Relaxed structures from a DFT study of B2 adsorbed on Al/Ir-terminated IrAl(110)

They can include metastable forms and reference structures, such as a clean host or a free molecule. Learned potentials proposed many of the starting structures, and made any amorphous part.

A slab (Al32B2Ir32), relaxed in rev-vdW-DF2 with the first 32 atoms held:
66
Lattice="10.4141 0 0 -3.4714 9.8185 0 0 0 20" pbc="T T F"
Ir 0.868 1.227 6
Al 3.471 1.227 6
Ir 6.075 1.227 6
Al 8.678 1.227 6
Al 0 3.682 6
Ir 2.603 3.682 6
Al 5.207 3.682 6
Ir 7.81 3.682 6
Ir -0.868 6.136 6
Al 1.736 6.136 6
Ir 4.339 6.136 6
Al 6.943 6.136 6
Al -1.736 8.591 6
Ir 0.868 8.591 6
Al 3.471 8.591 6
Ir 6.075 8.591 6
Al 0 0 8.126
Ir 2.603 0 8.126
Al 5.207 0 8.126
Ir 7.81 0 8.126
Ir -0.868 2.455 8.126
Al 1.736 2.455 8.126
Ir 4.339 2.455 8.126
Al 6.943 2.455 8.126
Al -1.736 4.909 8.126
Ir 0.868 4.909 8.126
Al 3.471 4.909 8.126
Ir 6.075 4.909 8.126
Ir -2.603 7.364 8.126
Al 0 7.364 8.126
Ir 2.603 7.364 8.126
Al 5.207 7.364 8.126
Ir 0.897 1.201 10.205
Ir 6.078 1.243 10.186
Al 3.5 1.283 10.24
Ir 2.615 3.7 10.198
Ir 7.867 3.653 10.249
Ir -0.906 6.141 10.234
Ir 4.343 6.132 10.205
Ir 0.827 8.631 10.229
Al 3.434 8.564 10.209
Ir 6.067 8.569 10.206
Al 8.682 1.215 10.317
Al 0.02 3.661 10.289
Al 5.244 3.7 10.251
Al 1.719 6.147 10.258
Al 6.942 6.125 10.282
Al -1.747 8.59 10.275
Ir 2.645 0.072 12.327
Ir 4.427 2.515 12.258
Ir 0.874 4.93 12.272
Ir 6.125 4.901 12.287
Ir 2.565 7.366 12.266
Ir 4.057 9.74 12.254
Ir -0.695 2.361 12.363
Ir -2.551 7.474 12.402
Al 7.03 2.447 12.517
Al 1.932 2.676 12.541
Al -1.707 4.888 12.545
Al 3.504 4.957 12.533
Al 5.129 7.249 12.539
Al 0.031 7.344 12.503
Al 6.351 9.587 12.536
Al 5.109 0.003 12.634
B 0.877 1.005 13.293
B -2.293 9.174 13.544

A slab (Al32B2Ir32), relaxed in rev-vdW-DF2 with the first 32 atoms held:
66
Lattice="10.4141 0 0 -3.4714 9.8185 0 0 0 20" pbc="T T F"
Ir 0.868 1.227 6
Al 3.471 1.227 6
Ir 6.075 1.227 6
Al 8.678 1.227 6
Al 0 3.682 6
Ir 2.603 3.682 6
Al 5.207 3.682 6
Ir 7.81 3.682 6
Ir -0.868 6.136 6
Al 1.736 6.136 6
Ir 4.339 6.136 6
Al 6.943 6.136 6
Al -1.736 8.591 6
Ir 0.868 8.591 6
Al 3.471 8.591 6
Ir 6.075 8.591 6
Al 0 0 8.126
Ir 2.603 0 8.126
Al 5.207 0 8.126
Ir 7.81 0 8.126
Ir -0.868 2.455 8.126
Al 1.736 2.455 8.126
Ir 4.339 2.455 8.126
Al 6.943 2.455 8.126
Al -1.736 4.909 8.126
Ir 0.868 4.909 8.126
Al 3.471 4.909 8.126
Ir 6.075 4.909 8.126
Ir -2.603 7.364 8.126
Al 0 7.364 8.126
Ir 2.603 7.364 8.126
Al 5.207 7.364 8.126
Ir 0.839 1.248 10.201
Ir 6.075 1.227 10.203
Ir 2.604 3.682 10.202
Ir -0.868 6.137 10.203
Ir 4.368 6.116 10.201
Ir 0.868 8.591 10.191
Ir 6.075 8.591 10.201
Al 3.457 1.219 10.257
Al 8.676 1.22 10.29
Al 0.007 3.687 10.29
Al 5.201 3.677 10.29
Ir 7.81 3.682 10.253
Al 1.751 6.144 10.257
Al 6.945 6.144 10.29
Al -1.733 8.608 10.257
Al 3.469 8.574 10.257
Ir 2.602 0.001 12.272
Ir 4.287 2.416 12.269
Ir 0.921 4.948 12.269
Ir -2.585 7.426 12.269
Ir 2.605 7.362 12.271
Ir 4.32 9.756 12.269
Ir -0.826 2.425 12.383
Ir 6.032 4.939 12.383
Al 0.011 0.01 12.521
Al 6.826 2.289 12.487
Al 1.73 2.441 12.521
Al 3.478 4.922 12.521
Al -1.619 5.074 12.487
Al 0.033 7.41 12.55
Al 5.196 7.354 12.521
Al 1.703 9.771 12.55
B 8.466 3.218 13.781
B 7.155 4.145 13.78
